Relaxed structures: Im-3m Na(110) on P213 CoSi(110)

9 cells of Na(110) on 4 of CoSi(110), with [1-11] along [1-12]; the film is strained by −1.4% and −1.4% in the plane and +1.4% along its normal. The learned potential PET-MAD placed the film on the substrate, for up to three pairs of terminations. DFT then relaxed up to 6 Å on each side of the interface, with the rest of the substrate held and the rest of the film rigid, and the same atoms of each slab alone.

The interface (Co64Na36Si64), relaxed in r2SCAN+rVV10:
164
Lattice="8.7518 6.1884 0 -8.7518 6.1884 0 0 0 35.84" pbc="T T F"
Si -6.101 6.063 6.543
Si -1.725 6.063 6.543
Si 2.651 6.063 6.543
Si 7.027 6.063 6.543
Si -2.636 3.649 7.101
Si 1.74 3.649 7.101
Co -3.891 5.526 7.117
Co 0.485 5.526 7.117
Co 4.861 5.526 7.117
Si -2.636 9.838 7.101
Si 1.74 9.838 7.101
Co 0.485 11.714 7.117
Co -0.487 3.165 7.76
Co 3.889 3.165 7.76
Co -0.487 9.353 7.76
Co 3.889 9.353 7.76
Co 1.746 1.526 7.931
Co -2.63 7.715 7.931
Co 1.746 7.715 7.931
Co 6.121 7.715 7.931
Si -0.402 1.011 8.436
Si -4.778 7.2 8.436
Si -0.402 7.2 8.436
Si 3.974 7.2 8.436
Co -6.1 5.308 8.678
Co -1.724 5.308 8.678
Co 2.652 5.308 8.678
Co 7.028 5.308 8.678
Si -3.966 4.651 9.189
Si 0.41 4.651 9.189
Si 4.786 4.651 9.189
Si 0.41 10.839 9.189
Si -1.781 3.07 9.553
Si 2.595 3.07 9.553
Si -1.781 9.258 9.553
Si 2.595 9.258 9.553
Co 0.465 2.43 10.149
Si -6.975 6.781 10.125
Si -2.599 6.781 10.125
Si 1.777 6.781 10.125
Si 6.153 6.781 10.125
Co -3.91 8.618 10.149
Co 0.465 8.618 10.149
Co 4.841 8.618 10.149
Co -4.842 6.191 10.798
Co -0.466 6.191 10.798
Co 3.909 6.192 10.798
Co 8.285 6.191 10.798
Co -2.649 4.641 11.045
Co 1.726 4.641 11.045
Co 6.102 4.641 11.045
Co 1.726 10.829 11.045
Co -1.725 2.203 11.684
Co 2.651 2.203 11.684
Si -4.786 4.063 11.671
Si -0.41 4.063 11.671
Si 3.966 4.063 11.671
Co -1.724 8.391 11.684
Co 2.651 8.391 11.684
Si -0.41 10.252 11.671
Si 0.41 1.547 12.248
Si -3.966 7.736 12.248
Si 0.41 7.736 12.248
Si 4.786 7.736 12.248
Si -6.154 6.188 12.636
Si -1.778 6.188 12.636
Si 2.598 6.188 12.636
Si 6.974 6.188 12.636
Si -2.604 3.67 13.232
Si 1.773 3.669 13.232
Co -3.917 5.542 13.226
Co 0.459 5.542 13.225
Co 4.836 5.541 13.226
Si -2.603 9.859 13.232
Si 1.773 9.859 13.233
Co 0.46 11.731 13.227
Co -0.458 3.094 13.855
Co 3.919 3.095 13.856
Co -0.455 9.283 13.854
Co 3.918 9.281 13.854
Co 1.725 1.543 14.123
Co -2.653 7.731 14.12
Co 1.723 7.73 14.12
Co 6.101 7.729 14.122
Si -0.414 0.962 14.773
Co -6.107 5.301 14.776
Co -1.732 5.298 14.772
Co 2.645 5.298 14.771
Co 7.026 5.3 14.775
Si 3.959 7.149 14.768
Si -4.794 7.152 14.774
Si -0.418 7.153 14.771
Si -3.977 4.662 15.349
Si 0.408 4.665 15.345
Si 4.786 4.665 15.352
Si 0.407 10.853 15.354
Si -1.79 3.09 15.713
Si 2.594 3.099 15.719
Si -1.78 9.292 15.708
Si 2.592 9.282 15.714
Co 0.453 2.446 16.255
Co -3.919 8.638 16.254
Co 0.46 8.626 16.262
Co 4.828 8.623 16.257
Si -6.96 6.738 16.442
Si -2.596 6.731 16.426
Si 1.786 6.728 16.43
Si 6.173 6.733 16.435
Co -4.818 6.221 16.992
Co -0.452 6.216 16.975
Co 3.929 6.202 16.975
Co 8.316 6.223 16.997
Co -2.705 4.572 17.171
Co 1.679 4.575 17.182
Co 6.073 4.576 17.184
Co 1.691 10.759 17.176
Co -1.725 2.231 17.82
Co 2.662 2.239 17.818
Si -4.83 4.094 17.833
Si -0.473 4.109 17.783
Si 3.939 4.104 17.829
Co -1.71 8.405 17.773
Co 2.654 8.397 17.798
Si -0.429 10.287 17.838
Si 0.446 1.675 18.378
Si 0.423 7.793 18.392
Si 4.803 7.782 18.36
Si -3.921 7.854 18.378
Na -6.29 6.131 19.606
Na -1.942 6.101 19.632
Na 2.645 6.129 19.735
Na 7.027 6.246 19.721
Na 1.801 9.437 20.338
Na -1.929 9.313 20.391
Na -3.25 3.3 20.486
Na 0.306 3.619 20.587
Na 3.46 2.82 20.723
Na 0.16 6.745 22.738
Na -5.299 5.802 23.139
Na 0.366 1.514 23.213
Na 5.8 5.94 23.157
Na 3.327 8.341 23.43
Na 0.156 10.354 23.378
Na -2.087 4.184 23.544
Na -2.985 8.33 23.546
Na 2.585 4.348 23.562
Na -2.724 2.064 26.349
Na -5.641 4.127 26.349
Na 0.193 4.127 26.349
Na -8.558 6.189 26.349
Na -2.724 6.189 26.349
Na 3.111 6.189 26.349
Na -5.641 8.252 26.349
Na 0.193 8.252 26.349
Na -2.724 10.315 26.349
Na 0.194 2.068 29.346
Na -2.724 4.13 29.346
Na 3.111 4.13 29.346
Na -5.641 6.193 29.346
Na 0.194 6.193 29.346
Na 6.028 6.193 29.346
Na -2.724 8.256 29.346
Na 3.111 8.256 29.346
Na 0.194 10.319 29.346

The strained slab of Im-3m Na(110) alone (Na36), relaxed in r2SCAN+rVV10:
36
Lattice="8.7518 6.1884 0 -8.7518 6.1884 0 0 0 22.4" pbc="T T F"
Na -2.736 2.08 6.704
Na -5.654 4.143 6.704
Na 0.181 4.143 6.704
Na -8.571 6.205 6.704
Na -2.736 6.205 6.704
Na 3.098 6.206 6.704
Na -5.654 8.268 6.704
Na 0.181 8.268 6.704
Na -2.736 10.331 6.704
Na 0.181 2.08 9.704
Na -2.736 4.143 9.704
Na 3.098 4.143 9.704
Na -5.654 6.205 9.704
Na 0.181 6.205 9.704
Na 6.015 6.206 9.704
Na -2.736 8.268 9.704
Na 3.098 8.268 9.704
Na 0.181 10.331 9.704
Na -2.735 2.075 12.699
Na -5.653 4.137 12.699
Na 0.182 4.137 12.699
Na -8.57 6.2 12.699
Na -2.735 6.2 12.699
Na 3.099 6.2 12.699
Na -5.653 8.263 12.699
Na 0.182 8.263 12.699
Na -2.735 10.326 12.699
Na 0.182 2.079 15.695
Na -2.735 4.141 15.695
Na 3.099 4.141 15.695
Na -5.652 6.204 15.695
Na 0.182 6.204 15.695
Na 6.017 6.204 15.695
Na -2.735 8.267 15.695
Na 3.099 8.267 15.695
Na 0.182 10.33 15.695
